Relaxed structures from a DFT study of SiH3SiH2 adsorbed on Rh(111) precovered with 6.0 Cl per nm²

They can include metastable forms and reference structures, such as a clean host or a free molecule. Learned potentials proposed many of the starting structures, and made any amorphous part.

A slab (Cl6H5Rh64Si2), relaxed in rev-vdW-DF2 with the first 32 atoms held:
77
Lattice="10.7803 0 0 -5.3901 9.336 0 0 0 22.5" pbc="T T F"
Rh 0 1.556 6
Rh 2.695 1.556 6
Rh 5.39 1.556 6
Rh 8.085 1.556 6
Rh -1.347 3.89 6
Rh 1.347 3.89 6
Rh 4.043 3.89 6
Rh 6.738 3.89 6
Rh -2.695 6.224 6
Rh 0 6.224 6
Rh 2.695 6.224 6
Rh 5.39 6.224 6
Rh -4.043 8.558 6
Rh -1.348 8.558 6
Rh 1.348 8.558 6
Rh 4.043 8.558 6
Rh 1.347 0.778 8.2
Rh 4.043 0.778 8.2
Rh 6.738 0.778 8.2
Rh 9.433 0.778 8.2
Rh 0 3.112 8.2
Rh 2.695 3.112 8.2
Rh 5.39 3.112 8.2
Rh 8.085 3.112 8.2
Rh -1.347 5.446 8.2
Rh 1.347 5.446 8.2
Rh 4.043 5.446 8.2
Rh 6.738 5.446 8.2
Rh -2.695 7.78 8.2
Rh 0 7.78 8.2
Rh 2.695 7.78 8.2
Rh 5.39 7.78 8.2
Rh 0.015 0.02 10.392
Rh 2.698 0.018 10.372
Rh 8.073 0.007 10.362
Rh -1.349 2.335 10.362
Rh 1.355 2.336 10.368
Rh 4.05 2.344 10.396
Rh 6.749 2.332 10.384
Rh -2.682 4.674 10.396
Rh -0.002 4.69 10.373
Rh 2.685 4.675 10.379
Rh 5.4 4.661 10.371
Rh -1.335 7.002 10.374
Rh 1.358 7.021 10.406
Rh 4.036 7.016 10.362
Rh 6.729 6.998 10.37
Rh -0.018 9.328 10.387
Rh 0.031 1.553 12.539
Rh -1.349 3.922 12.539
Rh 1.359 3.904 12.528
Rh 4.031 3.89 12.537
Rh -2.697 6.19 12.534
Rh 2.679 6.236 12.546
Rh 5.397 6.215 12.529
Rh -4.049 8.577 12.527
Rh 2.713 1.581 12.609
Rh 8.11 1.607 12.599
Rh 5.402 1.652 12.595
Rh 6.778 3.909 12.592
Rh 0.027 6.242 12.609
Rh 4.134 8.538 12.619
Rh -1.373 8.559 12.629
Rh 1.352 8.553 12.655
H 4.686 8.54 14.126
H 8.219 1.741 14.247
H 5.521 1.97 14.181
Si 5.309 0.098 14.308
Si 2.798 9.293 14.293
Cl -0.001 3.122 14.379
Cl 3.995 5.434 14.411
Cl -2.884 7.684 14.42
Cl 2.833 1.646 14.942
Cl 7.117 4.178 14.864
Cl 0.216 6.363 14.926
H 5.314 0.064 15.795
H 2.854 9.225 15.783

A slab (Cl6H5Rh64Si2), relaxed in rev-vdW-DF2 with the first 32 atoms held:
77
Lattice="10.7803 0 0 -5.3901 9.336 0 0 0 22.5" pbc="T T F"
Rh 0 1.556 6
Rh 2.695 1.556 6
Rh 5.39 1.556 6
Rh 8.085 1.556 6
Rh -1.347 3.89 6
Rh 1.347 3.89 6
Rh 4.043 3.89 6
Rh 6.738 3.89 6
Rh -2.695 6.224 6
Rh 0 6.224 6
Rh 2.695 6.224 6
Rh 5.39 6.224 6
Rh -4.043 8.558 6
Rh -1.348 8.558 6
Rh 1.348 8.558 6
Rh 4.043 8.558 6
Rh 1.347 0.778 8.2
Rh 4.043 0.778 8.2
Rh 6.738 0.778 8.2
Rh 9.433 0.778 8.2
Rh 0 3.112 8.2
Rh 2.695 3.112 8.2
Rh 5.39 3.112 8.2
Rh 8.085 3.112 8.2
Rh -1.347 5.446 8.2
Rh 1.347 5.446 8.2
Rh 4.043 5.446 8.2
Rh 6.738 5.446 8.2
Rh -2.695 7.78 8.2
Rh 0 7.78 8.2
Rh 2.695 7.78 8.2
Rh 5.39 7.78 8.2
Rh 1.341 2.334 10.339
Rh 5.379 4.675 10.347
Rh -4.045 7.015 10.348
Rh 5.39 0.008 10.403
Rh 8.087 0.018 10.437
Rh 10.766 0.007 10.358
Rh -1.345 2.33 10.362
Rh 4.035 2.324 10.356
Rh 6.734 2.33 10.393
Rh -0.005 4.649 10.374
Rh -2.693 4.671 10.351
Rh 2.681 4.677 10.4
Rh -1.354 7.006 10.384
Rh 1.347 7.007 10.386
Rh 4.023 7.007 10.401
Rh -2.701 9.333 10.39
Rh 0.006 1.558 12.509
Rh 2.671 1.555 12.526
Rh 4.032 3.889 12.529
Rh 6.74 3.9 12.496
Rh -2.701 6.241 12.528
Rh 5.369 6.221 12.514
Rh -4.058 8.576 12.536
Rh 5.356 1.58 12.561
Rh -1.363 3.877 12.563
Rh 1.361 3.884 12.582
Rh -0.016 6.217 12.558
Rh 2.711 6.208 12.604
Rh 4.059 8.557 12.582
Rh 8.094 1.557 12.739
Rh -1.411 8.585 12.672
Rh 1.348 8.556 12.674
H -0.036 4.785 13.532
Si -0.039 7.654 14.318
H -1.64 8.782 14.261
Cl 6.787 5.533 14.4
Cl 1.45 2.36 14.464
Cl 4.794 2.82 14.529
Cl 5.461 8.575 14.549
Si 7.4 0.287 14.636
Cl 8.788 2.807 14.675
Cl 2.732 6.036 14.91
H 6.394 0.925 15.544
H 3.041 9.055 15.544
H -0.101 7.545 15.805

A slab (Cl6H5Rh64Si2), relaxed in rev-vdW-DF2 with the first 32 atoms held:
77
Lattice="10.7803 0 0 -5.3901 9.336 0 0 0 22.5" pbc="T T F"
Rh 0 1.556 6
Rh 2.695 1.556 6
Rh 5.39 1.556 6
Rh 8.085 1.556 6
Rh -1.347 3.89 6
Rh 1.347 3.89 6
Rh 4.043 3.89 6
Rh 6.738 3.89 6
Rh -2.695 6.224 6
Rh 0 6.224 6
Rh 2.695 6.224 6
Rh 5.39 6.224 6
Rh -4.043 8.558 6
Rh -1.348 8.558 6
Rh 1.348 8.558 6
Rh 4.043 8.558 6
Rh 1.347 0.778 8.2
Rh 4.043 0.778 8.2
Rh 6.738 0.778 8.2
Rh 9.433 0.778 8.2
Rh 0 3.112 8.2
Rh 2.695 3.112 8.2
Rh 5.39 3.112 8.2
Rh 8.085 3.112 8.2
Rh -1.347 5.446 8.2
Rh 1.347 5.446 8.2
Rh 4.043 5.446 8.2
Rh 6.738 5.446 8.2
Rh -2.695 7.78 8.2
Rh 0 7.78 8.2
Rh 2.695 7.78 8.2
Rh 5.39 7.78 8.2
Rh 2.694 0.002 10.358
Rh 5.381 0.006 10.386
Rh 10.769 0.004 10.358
Rh -1.337 2.342 10.387
Rh 1.333 2.348 10.375
Rh 4.023 2.332 10.37
Rh 6.749 2.33 10.367
Rh -0.002 4.672 10.384
Rh 2.712 4.672 10.393
Rh 5.386 4.681 10.365
Rh 8.082 4.667 10.399
Rh -4.052 7.018 10.38
Rh -1.352 6.995 10.391
Rh 1.346 6.987 10.369
Rh 4.04 7.009 10.4
Rh 2.69 9.326 10.354
Rh 5.375 1.539 12.517
Rh 8.082 1.543 12.536
Rh -0.005 1.577 12.532
Rh 2.704 1.551 12.522
Rh 6.758 3.875 12.517
Rh -4.039 8.565 12.527
Rh -1.383 3.891 12.616
Rh 1.283 3.87 12.612
Rh -2.75 6.241 12.565
Rh -0.075 6.198 12.636
Rh 2.68 6.284 12.584
Rh 5.367 6.268 12.563
Rh 4.009 8.548 12.565
Rh -1.368 8.571 12.573
Rh 1.316 8.591 12.595
Rh 4.057 3.88 12.662
H 1.071 3.749 14.225
H -0.465 5.868 14.166
H 1.417 9.005 14.165
Si 2.64 4.753 14.258
Cl 9.098 0.562 14.514
Cl 1.558 0.8 14.453
Cl 5.476 2.968 14.454
Si 0.551 7.447 14.462
Cl 6.659 6.368 14.556
Cl -1.632 3.864 14.927
Cl -1.16 8.475 15.242
H 1.248 7.027 15.71
H 2.749 4.701 15.75

A slab (Cl6H5Rh64Si2), relaxed in rev-vdW-DF2 with the first 32 atoms held:
77
Lattice="10.7803 0 0 -5.3901 9.336 0 0 0 22.5" pbc="T T F"
Rh 0 1.556 6
Rh 2.695 1.556 6
Rh 5.39 1.556 6
Rh 8.085 1.556 6
Rh -1.347 3.89 6
Rh 1.347 3.89 6
Rh 4.043 3.89 6
Rh 6.738 3.89 6
Rh -2.695 6.224 6
Rh 0 6.224 6
Rh 2.695 6.224 6
Rh 5.39 6.224 6
Rh -4.043 8.558 6
Rh -1.348 8.558 6
Rh 1.348 8.558 6
Rh 4.043 8.558 6
Rh 1.347 0.778 8.2
Rh 4.043 0.778 8.2
Rh 6.738 0.778 8.2
Rh 9.433 0.778 8.2
Rh 0 3.112 8.2
Rh 2.695 3.112 8.2
Rh 5.39 3.112 8.2
Rh 8.085 3.112 8.2
Rh -1.347 5.446 8.2
Rh 1.347 5.446 8.2
Rh 4.043 5.446 8.2
Rh 6.738 5.446 8.2
Rh -2.695 7.78 8.2
Rh 0 7.78 8.2
Rh 2.695 7.78 8.2
Rh 5.39 7.78 8.2
Rh 2.686 0.006 10.336
Rh 6.724 2.336 10.339
Rh 8.076 4.673 10.347
Rh 5.405 0.011 10.403
Rh 8.089 0.022 10.419
Rh 1.345 2.344 10.39
Rh 4.033 2.335 10.362
Rh 9.433 2.332 10.365
Rh -0.006 4.664 10.382
Rh 2.705 4.668 10.377
Rh 5.395 4.667 10.377
Rh -1.337 7.012 10.357
Rh 1.356 7.014 10.409
Rh 4.027 6.995 10.402
Rh 6.728 7.014 10.399
Rh 5.387 9.328 10.385
Rh 2.677 1.552 12.528
Rh 5.378 1.557 12.548
Rh -1.33 3.906 12.516
Rh 1.354 3.888 12.549
Rh 4.042 3.87 12.539
Rh 6.742 3.91 12.49
Rh -2.673 6.239 12.541
Rh -0.026 6.26 12.541
Rh -4.015 8.557 12.539
Rh -1.35 8.583 12.525
Rh 8.063 1.547 12.645
Rh 0.031 1.593 12.645
Rh 2.689 6.195 12.571
Rh 1.337 8.564 12.612
Rh 5.44 6.179 12.67
Rh 4.057 8.496 12.677
H 0.23 1.841 14.233
H 5.73 5.74 14.205
Si 9.451 0.713 14.327
Cl 2.691 0.045 14.448
Cl 4.756 2.783 14.539
Cl 8.071 3.233 14.474
Cl -1.38 6.264 14.546
Cl 1.876 5.027 14.551
Si 4.779 7.312 14.607
Cl 1.273 8.804 14.915
H 3.771 6.748 15.549
H 5.829 7.915 15.493
H 9.406 0.821 15.811

A slab (Cl6H5Rh64Si2), relaxed in rev-vdW-DF2 with the first 32 atoms held:
77
Lattice="10.7803 0 0 -5.3901 9.336 0 0 0 22.5" pbc="T T F"
Rh 0 1.556 6
Rh 2.695 1.556 6
Rh 5.39 1.556 6
Rh 8.085 1.556 6
Rh -1.347 3.89 6
Rh 1.347 3.89 6
Rh 4.043 3.89 6
Rh 6.738 3.89 6
Rh -2.695 6.224 6
Rh 0 6.224 6
Rh 2.695 6.224 6
Rh 5.39 6.224 6
Rh -4.043 8.558 6
Rh -1.348 8.558 6
Rh 1.348 8.558 6
Rh 4.043 8.558 6
Rh 1.347 0.778 8.2
Rh 4.043 0.778 8.2
Rh 6.738 0.778 8.2
Rh 9.433 0.778 8.2
Rh 0 3.112 8.2
Rh 2.695 3.112 8.2
Rh 5.39 3.112 8.2
Rh 8.085 3.112 8.2
Rh -1.347 5.446 8.2
Rh 1.347 5.446 8.2
Rh 4.043 5.446 8.2
Rh 6.738 5.446 8.2
Rh -2.695 7.78 8.2
Rh 0 7.78 8.2
Rh 2.695 7.78 8.2
Rh 5.39 7.78 8.2
Rh 2.696 0.02 10.379
Rh 5.371 0.008 10.397
Rh 1.322 2.334 10.427
Rh 4.037 2.339 10.361
Rh 6.744 2.338 10.378
Rh 9.426 2.338 10.355
Rh -0.007 4.654 10.37
Rh 2.696 4.657 10.366
Rh 5.396 4.665 10.402
Rh 8.074 4.682 10.37
Rh -1.336 7.008 10.366
Rh 1.347 7.013 10.368
Rh 4.028 7.003 10.404
Rh 6.725 7.007 10.364
Rh -5.378 9.33 10.381
Rh 2.683 9.334 10.37
Rh 8.077 1.551 12.491
Rh 1.319 3.892 12.547
Rh -2.694 6.224 12.507
Rh -0.008 6.229 12.512
Rh 2.7 6.245 12.546
Rh 4.024 8.528 12.543
Rh -4.04 8.556 12.531
Rh -1.326 8.56 12.546
Rh 5.456 1.54 12.596
Rh -1.367 3.915 12.561
Rh 4.064 3.946 12.596
Rh 6.764 3.928 12.565
Rh 5.362 6.246 12.582
Rh 1.322 8.565 12.614
Rh 0 1.57 12.705
Rh 2.682 1.557 12.674
H 5.859 1.679 14.164
H 4.095 4.136 14.233
Si 4.127 2.339 14.298
Cl 9.31 0.771 14.441
Cl 1.269 5.431 14.391
Cl -2.585 7.703 14.406
Si 1.385 1.643 14.604
Cl 8.099 3.999 14.568
Cl 4.994 6.606 14.829
Cl 1.108 8.576 14.918
H 1.355 0.465 15.524
H 1.273 2.837 15.501
H 4.184 2.309 15.79
